Relaxed point defects in C15H16Mg12Br24 (P3)

Each is one defect in a periodic cell, named by the atoms that it adds and removes. Nearby atoms may have rearranged, and its site needn't be the most stable one. Unless it was free, the lattice is the bulk crystal's, which may come from another functional.

Mg in place of one Br atom (Br71C45H48Mg37, charge +1), relaxed in r2SCAN+rVV10:
201
Lattice="9.9998 5.7734 0 0 11.5468 0 0 0 30.6063" pbc="T T T"
H 2.874 4.48 0.021
H 4.682 6.019 0.021
H 2.446 6.816 0.022
H 9.112 6.816 0.022
H 6.207 10.253 0.021
H 1.349 11.793 0.021
H 8.016 11.792 0.021
H 5.779 12.589 0.022
H 9.54 16.027 0.021
C 3.333 1.924 1.019
C 0 7.698 1.019
C 6.666 7.698 1.019
C 0.951 2.751 1.068
C 5.24 3.574 1.068
C 2.859 4.41 1.127
C 0.475 5.221 1.068
C 7.141 5.221 1.068
C 4.751 6.045 1.127
C 2.389 6.865 1.127
C 9.056 6.865 1.127
C 4.284 8.524 1.068
C 1.907 9.348 1.068
C 8.573 9.348 1.068
C 6.192 10.184 1.126
C 3.808 10.995 1.068
C 1.417 11.818 1.127
C 8.084 11.818 1.127
C 5.722 12.639 1.127
C 7.617 14.298 1.068
C 9.526 15.957 1.127
C 1.916 1.659 1.517
C 3.812 3.284 1.517
C 1.421 4.12 1.543
C 5.721 4.944 1.543
C 0.938 6.603 1.517
C 7.605 6.603 1.517
C 5.25 7.432 1.517
C 2.857 8.255 1.543
C 9.524 8.255 1.543
C 0.478 9.057 1.517
C 7.145 9.057 1.516
C 4.755 9.893 1.543
C 2.388 10.717 1.543
C 9.054 10.718 1.543
C 4.272 12.377 1.517
C 8.583 13.205 1.517
C 6.191 14.029 1.543
C 8.088 15.667 1.543
C 0 0 1.665
C 3.333 5.773 1.665
C 6.667 11.546 1.665
H 1.98 1.703 2.618
H 3.82 3.206 2.618
H 1.384 4.094 2.646
H 5.763 4.922 2.646
H 0.868 6.634 2.618
H 7.535 6.634 2.618
H 5.313 7.477 2.618
H 2.855 8.3 2.646
H 9.522 8.3 2.646
H 0.487 8.979 2.618
H 7.154 8.979 2.618
H 4.717 9.867 2.646
H 2.43 10.695 2.646
H 9.096 10.695 2.646
H 4.201 12.407 2.618
H 8.647 13.25 2.618
H 6.188 14.074 2.647
H 8.05 15.64 2.646
C 0 0 3.204
C 3.333 5.773 3.204
C 6.667 11.546 3.204
H 0.475 0.895 3.604
H 3.874 4.914 3.606
H 2.321 5.732 3.606
H 8.987 5.732 3.605
H 3.808 6.669 3.605
H 0.54 10.688 3.606
H 7.207 10.688 3.606
H 5.654 11.505 3.605
H 7.142 12.442 3.605
Br 2.209 3.826 6.056
Br 5.573 5.768 6.06
Br 2.206 7.711 6.059
Br 8.872 7.71 6.057
Br 5.543 9.6 6.055
Br 2.24 11.54 6.06
Br 8.905 11.543 6.059
Br 5.539 13.485 6.056
Br 8.876 15.374 6.057
Mg 3.33 1.922 7.541
Mg 3.329 5.772 7.511
Mg 9.998 5.771 7.509
Mg 6.663 7.696 7.543
Mg 3.33 9.618 7.54
Mg 9.997 9.62 7.543
Mg 6.664 11.545 7.507
Mg 9.998 13.469 7.545
Mg 6.664 15.393 7.541
Br 1.107 1.915 9.037
Br 4.44 3.856 9.035
Br 1.118 5.774 9.035
Br 7.785 5.772 9.034
Br 4.44 7.693 9.035
Br 1.106 9.633 9.037
Br 7.769 9.631 9.036
Br 4.452 11.546 9.035
Br 7.771 13.465 9.036
Br 2.223 3.849 12.277
Br 5.551 5.775 12.296
Br 2.227 7.707 12.286
Br 8.889 7.702 12.295
Br 5.539 9.65 12.314
Br 2.253 11.549 12.313
Br 8.884 11.551 12.28
Br 5.541 13.45 12.308
Br 8.89 15.392 12.297
Mg 3.33 1.934 13.742
Mg 0.005 3.863 13.745
Mg 3.321 5.778 13.748
Mg 0.007 7.69 13.749
Mg 6.672 11.55 13.744
Mg 6.67 3.858 13.762
Mg 9.992 5.778 13.762
Mg 6.671 7.695 13.764
Mg 3.334 9.627 13.756
Br 1.125 1.924 15.267
Br 4.442 3.832 15.269
Br 1.113 5.777 15.26
Br 7.777 5.777 15.271
Br 4.446 7.72 15.275
Br 1.126 9.637 15.274
Br 7.766 9.636 15.266
Br 7.761 13.463 15.272
Mg 4.441 11.541 16.351
Br 5.523 9.682 18.417
Br 2.287 11.548 18.416
Br 5.525 13.417 18.421
Br 2.224 3.844 18.498
Br 5.566 5.774 18.503
Br 2.225 7.706 18.499
Br 8.882 7.689 18.5
Br 8.88 11.547 18.5
Br 8.882 15.405 18.504
Mg 3.321 1.954 20.021
Mg 0.003 3.858 19.988
Mg 6.695 3.901 20.018
Mg 3.327 5.778 19.988
Mg 9.944 5.776 20.017
Mg 0.004 7.695 19.989
Mg 6.694 7.653 20.016
Mg 3.32 9.604 20.022
Mg 6.695 11.551 20.023
Br 1.109 1.907 21.45
Br 7.759 9.614 21.448
Br 1.109 9.651 21.45
Br 4.447 11.555 21.434
Br 4.467 3.846 21.45
Br 1.112 5.778 21.469
Br 7.78 5.779 21.525
Br 4.468 7.715 21.45
Br 7.76 13.49 21.452
Br 2.222 3.85 24.754
Br 5.556 5.776 24.753
Br 2.223 7.7 24.754
Br 8.89 7.702 24.756
Br 5.555 9.624 24.755
Br 2.225 11.548 24.753
Br 8.889 11.548 24.751
Br 5.556 13.473 24.756
Br 8.888 15.396 24.756
Mg 0.003 0.005 26.26
Mg 3.335 1.929 26.262
Mg 0.001 3.854 26.267
Mg 6.667 3.853 26.267
Mg 3.335 5.779 26.26
Mg 0.002 7.702 26.262
Mg 6.668 7.704 26.262
Mg 3.334 9.627 26.268
Mg 6.668 11.552 26.261
Br 1.117 1.928 27.734
Br 4.442 3.861 27.735
Br 1.116 5.783 27.735
Br 7.783 5.784 27.734
Br 4.45 7.701 27.735
Br 1.109 9.635 27.735
Br 7.776 9.634 27.735
Br 4.45 11.558 27.737
Br 7.783 13.475 27.735
H 0.001 7.696 30.518
H 6.667 7.696 30.518
H 3.334 13.47 30.518
H 0.94 2.756 30.569
H 5.252 3.58 30.569
H 0.477 5.206 30.569
H 7.143 5.206 30.569
H 4.273 8.529 30.569
H 1.919 9.353 30.569
H 8.585 9.353 30.569
H 3.81 10.98 30.569
H 7.606 14.302 30.569

Mg in place of one Br atom (Br71C45H48Mg37, charge -1), relaxed in r2SCAN+rVV10:
201
Lattice="9.9998 5.7734 0 0 11.5468 0 0 0 30.6063" pbc="T T T"
H 2.872 4.48 0.014
H 4.684 6.019 0.014
H 2.445 6.818 0.015
H 9.112 6.818 0.015
H 6.206 10.253 0.014
H 1.35 11.792 0.014
H 8.017 11.793 0.015
H 5.779 12.591 0.014
H 9.539 16.026 0.015
C 3.331 1.925 1.014
C 6.665 7.698 1.014
C 9.998 13.471 1.015
C 0.949 2.751 1.066
C 5.239 3.575 1.065
C 2.857 4.41 1.119
C 0.473 5.221 1.066
C 7.14 5.221 1.065
C 4.749 6.045 1.118
C 2.387 6.866 1.119
C 9.054 6.866 1.12
C 4.282 8.525 1.065
C 1.905 9.348 1.065
C 8.572 9.348 1.066
C 6.19 10.183 1.119
C 3.806 10.995 1.064
C 1.416 11.818 1.119
C 8.083 11.818 1.12
C 5.72 12.64 1.119
C 7.615 14.298 1.066
C 9.524 15.957 1.12
C 1.915 1.658 1.513
C 3.809 3.284 1.512
C 1.42 4.12 1.541
C 5.719 4.945 1.54
C 0.937 6.604 1.513
C 7.603 6.604 1.513
C 5.248 7.432 1.512
C 2.856 8.255 1.541
C 9.522 8.255 1.541
C 0.476 9.058 1.513
C 7.143 9.057 1.513
C 4.753 9.893 1.54
C 2.386 10.718 1.54
C 9.052 10.718 1.541
C 4.27 12.377 1.512
C 8.581 13.205 1.513
C 6.189 14.029 1.541
C 8.087 15.667 1.541
C 3.332 5.773 1.656
C 9.998 5.773 1.657
C 6.665 11.546 1.656
H 1.98 1.702 2.615
H 3.819 3.207 2.615
H 1.385 4.093 2.644
H 5.762 4.923 2.644
H 0.869 6.635 2.616
H 7.535 6.635 2.615
H 5.313 7.476 2.614
H 2.855 8.3 2.645
H 9.522 8.3 2.645
H 0.486 8.981 2.615
H 7.152 8.98 2.615
H 4.717 9.867 2.643
H 2.429 10.697 2.644
H 9.095 10.696 2.645
H 4.201 12.408 2.614
H 8.646 13.249 2.616
H 6.187 14.073 2.645
H 8.051 15.641 2.645
C 3.332 5.773 3.193
C 9.998 5.773 3.193
C 6.663 11.546 3.193
H 0.47 0.895 3.601
H 3.878 4.92 3.601
H 2.322 5.727 3.599
H 8.988 5.728 3.6
H 3.804 6.668 3.599
H 0.544 10.694 3.602
H 7.209 10.693 3.601
H 5.653 11.501 3.599
H 7.135 12.442 3.6
Br 2.192 3.82 5.986
Br 5.569 5.769 6.003
Br 2.19 7.717 5.987
Br 8.852 7.71 6.004
Br 5.525 9.593 6.003
Br 2.227 11.543 6.009
Br 8.896 11.543 5.988
Br 5.522 13.489 6.003
Br 8.854 15.376 6.001
Mg 3.313 1.926 7.519
Mg 6.649 3.847 7.525
Mg 3.31 5.772 7.469
Mg 9.979 5.771 7.49
Mg 6.649 7.695 7.528
Mg 3.313 9.616 7.518
Mg 9.985 9.626 7.506
Mg 6.652 11.545 7.478
Mg 9.985 13.464 7.507
Br 1.082 1.929 8.961
Br 4.412 3.868 8.96
Br 1.105 5.771 8.963
Br 7.769 5.773 8.986
Br 4.412 7.679 8.962
Br 1.082 9.618 8.961
Br 7.766 9.638 8.961
Br 4.437 11.547 8.965
Br 7.766 13.457 8.96
Br 5.62 9.465 11.985
Br 2.013 11.54 11.975
Br 5.622 13.62 11.983
Br 2.21 3.822 12.248
Br 5.53 5.771 12.226
Br 8.861 7.695 12.228
Br 8.842 11.545 12.248
Br 8.861 15.394 12.225
Br 2.205 7.714 12.253
Mg 3.483 9.933 13.586
Mg 6.295 11.546 13.572
Mg 3.484 13.159 13.578
Mg 6.638 3.84 13.701
Mg 3.303 5.769 13.717
Mg 9.986 5.772 13.702
Mg 6.637 7.705 13.705
Mg 9.98 9.623 13.717
Mg 9.979 13.465 13.719
Br 1.159 1.872 15.158
Br 4.43 3.762 15.16
Br 1.09 5.77 15.24
Br 7.754 5.774 15.205
Br 4.429 7.779 15.161
Br 1.158 9.671 15.165
Br 7.683 9.656 15.157
Br 7.683 13.435 15.16
Mg 4.481 11.532 16.333
Br 2.264 3.826 18.598
Br 5.603 5.758 18.649
Br 2.262 7.69 18.602
Br 8.919 7.678 18.634
Br 8.909 11.534 18.599
Br 8.916 15.395 18.648
Br 5.627 9.532 18.708
Br 2.178 11.525 18.701
Br 5.629 13.523 18.697
Mg 0.033 3.835 20.068
Mg 3.372 5.759 20.076
Mg 0.032 7.689 20.074
Mg 3.359 9.591 20.109
Mg 6.715 11.533 20.099
Mg 3.362 13.47 20.095
Mg 6.717 7.66 20.159
Mg 0.007 11.536 20.153
Mg 6.712 15.403 20.158
Br 1.147 1.951 21.619
Br 4.446 3.855 21.628
Br 1.145 5.763 21.563
Br 4.446 7.665 21.63
Br 1.143 9.576 21.627
Br 7.844 9.633 21.623
Br 4.479 11.538 21.589
Br 7.843 13.44 21.626
Br 7.813 5.762 21.663
Br 2.225 3.855 24.816
Br 5.565 5.776 24.818
Br 2.228 7.7 24.817
Br 8.898 7.706 24.817
Br 5.562 9.626 24.81
Br 2.23 11.55 24.81
Br 8.902 11.549 24.818
Br 5.564 13.478 24.812
Br 8.895 15.398 24.819
Mg 0.009 0.007 26.29
Mg 3.341 1.932 26.287
Mg 0.009 3.857 26.3
Mg 6.675 3.855 26.3
Mg 3.341 5.78 26.29
Mg 0.01 7.703 26.296
Mg 6.675 7.705 26.292
Mg 3.341 9.628 26.292
Mg 6.676 11.554 26.285
Br 1.122 1.927 27.788
Br 4.448 3.857 27.789
Br 1.126 5.784 27.794
Br 7.791 5.785 27.791
Br 4.454 7.703 27.788
Br 1.117 9.634 27.788
Br 7.779 9.634 27.788
Br 4.457 11.558 27.783
Br 7.786 13.473 27.79
H 0 7.696 30.514
H 6.667 7.697 30.513
H 3.333 13.47 30.513
H 0.938 2.757 30.567
H 5.254 3.581 30.567
H 0.475 5.206 30.567
H 7.143 5.206 30.567
H 4.272 8.53 30.566
H 1.919 9.354 30.567
H 8.587 9.355 30.567
H 3.809 10.979 30.566
H 7.606 14.303 30.567

C in place of one Mg atom (Br72C46H48Mg35, charge -2, atomic moments summing to 1.1 μB), relaxed in r2SCAN+rVV10:
201
Lattice="9.9998 5.7734 0 0 11.5468 0 0 0 30.6063" pbc="T T T"
H 9.077 6.828 0.007
H 6.174 10.259 0.005
H 1.316 11.799 -0.001
H 7.981 11.8 -0.001
H 5.747 12.601 0.005
H 9.5 16.039 0
C 3.3 1.931 0.998
C 0.915 2.758 1.048
C 5.208 3.583 1.047
C 0.439 5.23 1.037
C 6.635 7.707 1.01
C 4.251 8.536 1.049
C 1.873 9.36 1.048
C 9.963 13.484 0.992
C 2.823 4.417 1.077
C 7.109 5.231 1.058
C 4.718 6.054 1.09
C 2.354 6.878 1.077
C 9.023 6.874 1.115
C 8.539 9.356 1.059
C 6.16 10.193 1.113
C 3.776 11.004 1.056
C 1.383 11.826 1.107
C 8.05 11.827 1.107
C 5.69 12.648 1.112
C 7.583 14.309 1.057
C 9.491 15.968 1.108
C 1.883 1.667 1.497
C 3.776 3.295 1.485
C 1.389 4.129 1.508
C 5.684 4.955 1.522
C 0.906 6.614 1.477
C 7.573 6.613 1.51
C 5.214 7.439 1.495
C 2.822 8.263 1.514
C 9.491 8.264 1.534
C 0.444 9.068 1.495
C 7.111 9.067 1.509
C 4.722 9.902 1.531
C 2.354 10.727 1.528
C 9.022 10.729 1.525
C 4.239 12.387 1.503
C 8.55 13.214 1.499
C 6.156 14.039 1.531
C 8.055 15.676 1.533
C 3.294 5.782 1.611
C 9.968 5.781 1.651
C 6.635 11.556 1.65
H 1.943 1.709 2.596
H 3.775 3.229 2.584
H 1.363 4.11 2.609
H 5.712 4.939 2.623
H 0.847 6.645 2.576
H 7.509 6.64 2.609
H 5.268 7.473 2.595
H 2.815 8.292 2.616
H 9.495 8.306 2.635
H 0.451 8.99 2.594
H 7.118 8.993 2.609
H 4.685 9.875 2.632
H 2.391 10.706 2.629
H 9.069 10.713 2.626
H 4.171 12.418 2.603
H 8.617 13.255 2.598
H 6.151 14.083 2.633
H 8.024 15.651 2.634
C 3.279 5.777 3.143
C 9.975 5.776 3.187
C 6.641 11.555 3.187
H 2.27 5.74 3.548
H 0.422 0.904 3.603
H 3.806 4.92 3.555
H 8.974 5.705 3.608
H 3.754 6.661 3.56
H 0.537 10.713 3.601
H 7.202 10.716 3.598
H 5.636 11.487 3.601
H 7.091 12.458 3.597
Br 5.448 5.634 5.735
Br 2.199 3.693 5.936
Br 8.854 7.681 5.932
Br 8.844 15.11 5.852
Br 2.198 7.586 5.953
Br 5.546 9.492 6.011
Br 2.365 11.414 5.957
Br 5.533 13.333 6.031
Br 8.911 11.402 6.067
Mg 6.697 7.442 7.295
Mg 6.719 15.375 7.285
Mg 3.321 5.634 7.409
Mg 0.001 3.59 7.52
Mg 3.257 9.544 7.486
Mg 6.699 11.409 7.523
Mg 3.26 13.287 7.488
Mg 9.995 13.47 7.496
C 7.307 5.624 8.389
Br 4.482 3.758 8.879
Br 1.123 5.652 8.932
Br 4.482 7.537 8.883
Br 7.762 9.452 9.013
Br 4.498 11.415 9.038
Br 7.769 13.405 8.997
Br 1.26 1.946 9.087
Br 1.228 9.361 9.062
Br 8.426 5.72 9.831
Br 2.327 3.861 12.342
Br 5.677 5.763 12.35
Br 5.662 9.606 12.328
Br 2.305 11.537 12.331
Br 5.663 13.473 12.323
Br 2.329 7.675 12.353
Br 9.026 7.737 12.427
Br 9.007 11.541 12.358
Br 9.031 15.328 12.448
Mg 3.433 13.47 13.748
Mg 0.123 3.868 13.823
Mg 3.458 5.769 13.772
Mg 0.128 7.663 13.84
Mg 6.772 7.701 13.794
Mg 3.434 9.618 13.758
Mg 0.122 11.542 13.826
Mg 6.769 11.543 13.765
Mg 6.771 15.382 13.799
Br 1.244 1.931 15.344
Br 4.55 3.845 15.32
Br 7.882 5.776 15.34
Br 4.554 7.705 15.323
Br 7.868 9.642 15.34
Br 4.541 11.552 15.293
Br 7.864 13.451 15.347
Br 1.233 5.77 15.357
Br 1.247 9.623 15.356
Br 2.273 3.906 18.57
Br 5.604 5.83 18.564
Br 2.273 7.754 18.569
Br 8.939 7.756 18.564
Br 5.603 9.681 18.563
Br 2.274 11.605 18.567
Br 8.94 11.604 18.568
Br 5.603 13.527 18.565
Br 8.939 15.452 18.564
Mg 0.049 0.063 20.027
Mg 3.383 1.986 20.031
Mg 0.049 3.911 20.031
Mg 6.715 3.911 20.027
Mg 3.383 5.836 20.032
Mg 0.049 7.761 20.03
Mg 6.715 7.761 20.025
Mg 3.383 9.685 20.03
Mg 6.715 11.609 20.027
Br 1.16 1.992 21.532
Br 4.496 3.917 21.532
Br 1.16 5.841 21.533
Br 7.827 5.843 21.528
Br 4.495 7.766 21.531
Br 1.16 9.691 21.531
Br 7.826 9.69 21.53
Br 4.495 11.614 21.532
Br 7.827 13.54 21.531
Br 2.22 3.894 24.787
Br 5.558 5.819 24.79
Br 2.223 7.747 24.788
Br 8.889 7.747 24.789
Br 5.554 9.668 24.79
Br 2.224 11.592 24.79
Br 8.89 11.592 24.79
Br 5.556 13.519 24.789
Br 8.886 15.441 24.789
Mg 3.333 1.969 26.29
Mg 0 3.893 26.295
Mg 6.666 3.894 26.296
Mg 3.332 5.819 26.284
Mg 9.999 5.819 26.287
Mg 0 7.743 26.289
Mg 6.667 7.743 26.291
Mg 3.332 9.667 26.296
Mg 6.666 11.592 26.287
Br 1.113 1.965 27.756
Br 4.438 3.898 27.755
Br 1.115 5.821 27.756
Br 7.781 5.822 27.759
Br 4.445 7.738 27.756
Br 1.104 9.671 27.756
Br 7.772 9.671 27.758
Br 4.449 11.595 27.758
Br 7.779 13.511 27.757
H 3.302 1.92 30.494
H 0.895 2.756 30.547
H 5.231 3.584 30.547
H 0.429 5.209 30.536
H 6.643 7.707 30.506
H 4.245 8.548 30.548
H 1.886 9.37 30.547
H 9.955 13.489 30.488
H 2.835 4.475 30.576
H 7.115 5.217 30.556
H 4.667 6.031 30.587
H 2.407 6.841 30.576
H 8.55 9.357 30.558
H 3.779 10.988 30.554
H 7.568 14.317 30.556

C in place of one H atom (Br72C46H47Mg36, charge +1), loosely relaxed in r2SCAN+rVV10:
201
Lattice="9.9998 5.7734 0 0 11.5468 0 0 0 30.6063" pbc="T T T"
H 2.863 4.476 0.018
H 2.439 6.812 0.012
H 9.129 6.822 0.019
H 3.835 11.077 0.04
H 9.56 16.042 0.006
H 1.377 11.802 0.051
C 5.241 3.585 1.031
C 7.148 5.228 1.039
C 0.009 7.696 1.004
C 6.673 7.698 0.998
C 4.282 8.513 1.045
C 5.753 12.655 1.049
C 7.635 14.309 1.011
C 3.321 1.935 1.074
C 0.956 2.751 1.089
C 2.858 4.413 1.122
C 0.478 5.221 1.08
C 4.752 6.045 1.1
C 2.389 6.863 1.116
C 9.062 6.868 1.122
C 1.91 9.344 1.059
C 8.582 9.35 1.059
C 6.191 10.171 1.085
C 3.796 10.945 1.135
C 8.101 11.823 1.09
C 9.533 15.963 1.108
C 1.421 11.819 1.157
C 3.824 3.304 1.522
C 5.729 4.951 1.516
C 0.942 6.606 1.522
C 7.609 6.606 1.504
C 5.257 7.429 1.495
C 2.86 8.252 1.535
C 0.478 9.06 1.506
C 7.151 9.06 1.496
C 9.052 10.72 1.545
C 8.584 13.213 1.489
C 6.21 14.045 1.477
C 8.093 15.674 1.513
C 1.912 1.659 1.571
C 1.426 4.122 1.562
C 9.525 8.257 1.552
C 4.768 9.866 1.553
C 2.375 10.707 1.587
C 6.656 11.546 1.599
C 4.335 12.429 1.618
C 3.341 5.778 1.656
C 9.997 5.774 1.673
H 3.854 3.243 2.625
H 5.771 4.921 2.619
H 0.876 6.647 2.623
H 7.531 6.63 2.605
H 5.317 7.471 2.596
H 2.864 8.296 2.638
H 0.488 8.984 2.607
H 7.155 8.991 2.6
H 8.63 13.266 2.592
H 6.21 14.068 2.583
H 8.045 15.632 2.615
H 1.958 1.708 2.671
H 1.398 4.099 2.665
H 9.512 8.301 2.655
H 4.763 9.797 2.655
H 2.384 10.655 2.687
H 9.061 10.706 2.652
C 4.259 12.302 2.999
C 6.582 11.592 3.1
C 3.349 5.783 3.193
C 9.977 5.764 3.209
H 5.432 11.848 3.474
H 0.442 0.881 3.63
H 3.902 4.939 3.607
H 2.342 5.728 3.606
H 8.963 5.716 3.605
H 3.812 6.683 3.597
H 6.714 10.647 3.631
H 0.512 10.681 3.623
H 7.125 12.393 3.596
Br 2.207 3.822 6.022
Br 5.58 5.773 6.035
Br 2.2 7.717 6.03
Br 8.866 7.714 6.036
Br 5.531 9.609 6.024
Br 8.888 11.542 6.011
Br 5.551 13.492 6.033
Br 8.871 15.372 6.039
Br 2.223 11.541 6.051
Mg 3.329 5.773 7.519
Mg 9.998 5.773 7.539
Mg 9.996 9.616 7.548
Mg 6.664 11.549 7.54
Mg 3.319 1.922 7.551
Mg 6.669 3.855 7.568
Mg 6.664 7.694 7.56
Mg 3.313 9.625 7.564
Mg 9.994 13.473 7.555
Br 1.1 1.924 9.019
Br 4.434 3.858 9.006
Br 1.111 5.77 9.002
Br 7.786 5.778 9.023
Br 4.435 7.695 9.008
Br 1.096 9.625 9.025
Br 7.767 9.635 9.009
Br 4.451 11.552 9.011
Br 7.773 13.461 9.017
Br 2.221 3.847 12.275
Br 5.555 5.771 12.276
Br 2.221 7.695 12.276
Br 8.887 7.696 12.277
Br 5.555 9.62 12.275
Br 2.221 11.545 12.275
Br 8.889 11.545 12.276
Br 5.555 13.47 12.276
Br 8.887 15.393 12.277
Mg 0 0 13.774
Mg 3.333 1.924 13.774
Mg 0 3.849 13.775
Mg 6.666 3.849 13.775
Mg 3.333 5.773 13.774
Mg 0 7.697 13.774
Mg 6.666 7.698 13.775
Mg 3.333 9.622 13.774
Mg 6.667 11.546 13.774
Br 1.111 1.926 15.257
Br 4.445 3.851 15.256
Br 1.112 5.775 15.257
Br 7.778 5.775 15.256
Br 4.445 7.699 15.256
Br 1.111 9.624 15.256
Br 7.778 9.624 15.257
Br 4.445 11.548 15.256
Br 7.778 13.473 15.257
Br 2.221 3.847 18.532
Br 5.553 5.771 18.532
Br 2.22 7.695 18.533
Br 8.887 7.695 18.533
Br 5.553 9.619 18.532
Br 2.221 11.545 18.532
Br 8.887 11.545 18.534
Br 5.554 13.47 18.532
Br 8.886 15.393 18.532
Mg -0.001 0 20.011
Mg 3.332 1.925 20.011
Mg 6.665 3.848 20.011
Mg 3.332 5.773 20.011
Mg 6.666 7.698 20.011
Mg 3.332 9.622 20.011
Mg 9.999 9.622 20.012
Mg 6.665 11.547 20.011
Mg 9.998 13.471 20.011
Br 1.111 1.927 21.515
Br 4.444 3.851 21.513
Br 1.111 5.776 21.514
Br 7.778 5.775 21.513
Br 4.445 7.7 21.513
Br 1.111 9.625 21.513
Br 7.778 9.625 21.514
Br 4.445 11.549 21.513
Br 7.777 13.474 21.514
Br 2.22 3.853 24.804
Br 5.556 5.778 24.803
Br 2.223 7.705 24.801
Br 8.892 7.707 24.807
Br 5.553 9.629 24.811
Br 2.226 11.551 24.811
Br 8.891 11.55 24.804
Br 5.553 13.473 24.812
Br 8.889 15.4 24.804
Mg 0 0.007 26.265
Mg 3.33 1.935 26.268
Mg 0.002 3.859 26.272
Mg 6.668 3.859 26.267
Mg 3.332 5.782 26.261
Mg 0.003 7.704 26.262
Mg 6.669 7.703 26.265
Mg 3.33 9.623 26.271
Mg 6.672 11.552 26.263
Br 1.114 1.93 27.788
Br 4.44 3.861 27.782
Br 1.116 5.787 27.781
Br 7.783 5.786 27.779
Br 4.447 7.701 27.781
Br 1.107 9.631 27.783
Br 7.774 9.635 27.784
Br 4.445 11.555 27.801
Br 7.779 13.474 27.78
H 5.226 3.602 30.534
H 7.154 5.222 30.541
H 0.021 7.688 30.505
H 6.681 7.696 30.499
H 4.267 8.528 30.548
H 7.646 14.318 30.515
H 0.963 2.743 30.592
H 0.483 5.201 30.582
H 4.678 6.021 30.603
H 1.93 9.369 30.562
H 8.609 9.356 30.562
H 6.181 10.221 30.588
H 8.048 11.787 30.594
H 5.711 12.595 30.557
H 3.355 13.398 30.579
